Relaxed point defects in Sc8CN3 (R-3m)

Each is one defect in a periodic cell, named by the atoms that it adds and removes. Nearby atoms may have rearranged, and its site needn't be the most stable one. Unless it was free, the lattice is the bulk crystal's, which may come from another functional.

One interstitial As atom (AsC6N18Sc48), relaxed in r2SCAN with the lattice free:
73
Lattice="0.0005 11.2799 -0.0116 -9.7689 5.6395 -0.0016 -3.2611 -1.8911 10.8759" pbc="T T T"
Sc -8.083 4.726 1.107
Sc -1.695 10.367 1.094
Sc -9.773 13.093 1.08
Sc -3.27 1.883 1.195
Sc -4.891 4.697 1.21
Sc -1.623 4.682 1.206
Sc -9.774 7.502 1.198
Sc -6.506 7.524 1.195
Sc -3.238 7.54 1.197
Sc -8.155 10.322 1.203
Sc -4.886 10.337 1.202
Sc -6.538 13.179 1.193
As -9.775 15.03 2.693
Sc -4.896 2.804 4.198
Sc -1.627 2.82 4.197
Sc -6.544 5.601 4.202
Sc -3.275 5.618 4.204
Sc -4.891 8.445 4.189
Sc -8.159 8.46 4.194
Sc -3.243 11.242 4.195
Sc -9.776 11.28 4.2
Sc -6.511 11.259 4.204
Sc -9.778 5.689 4.318
Sc -1.698 8.415 4.292
Sc -8.085 14.054 4.294
C -3.26 1.864 5.424
N -4.895 4.683 5.422
N -1.638 4.687 5.421
C -6.526 7.503 5.417
N -8.146 10.327 5.422
N -4.89 10.323 5.416
N -1.658 -0.943 5.509
N -6.485 1.841 5.483
N -8.127 4.696 5.511
N -3.3 7.481 5.466
N -9.777 7.554 5.477
C -9.776 13.113 5.507
Sc -9.775 9.406 6.649
Sc -6.518 9.393 6.646
Sc -4.883 0.914 6.667
Sc -6.5 3.744 6.675
Sc -9.778 3.754 6.696
Sc -3.264 3.755 6.65
Sc -11.406 6.582 6.686
Sc -8.147 6.58 6.686
Sc -4.9 6.553 6.654
Sc -3.284 9.384 6.664
Sc -11.426 12.182 6.675
Sc -8.126 12.181 6.682
Sc -3.267 1.845 9.627
Sc -6.525 1.857 9.63
Sc -11.385 4.708 9.598
Sc -8.142 4.698 9.621
Sc -4.895 4.67 9.59
Sc -9.778 7.496 9.625
Sc -6.543 7.506 9.6
Sc -3.265 7.496 9.58
Sc -11.405 10.308 9.588
Sc -8.16 10.337 9.609
Sc -4.916 10.349 9.581
Sc -9.758 13.147 9.6
N -3.266 3.696 10.798
N -9.742 3.77 10.81
N -4.916 6.554 10.765
N -6.557 9.41 10.792
C -3.266 9.417 10.757
N -11.384 12.193 10.767
N -8.152 12.207 10.847
N -4.897 0.923 10.853
C -6.517 3.747 10.858
N -11.404 6.563 10.854
N -8.147 6.568 10.853
C -9.783 9.386 10.852
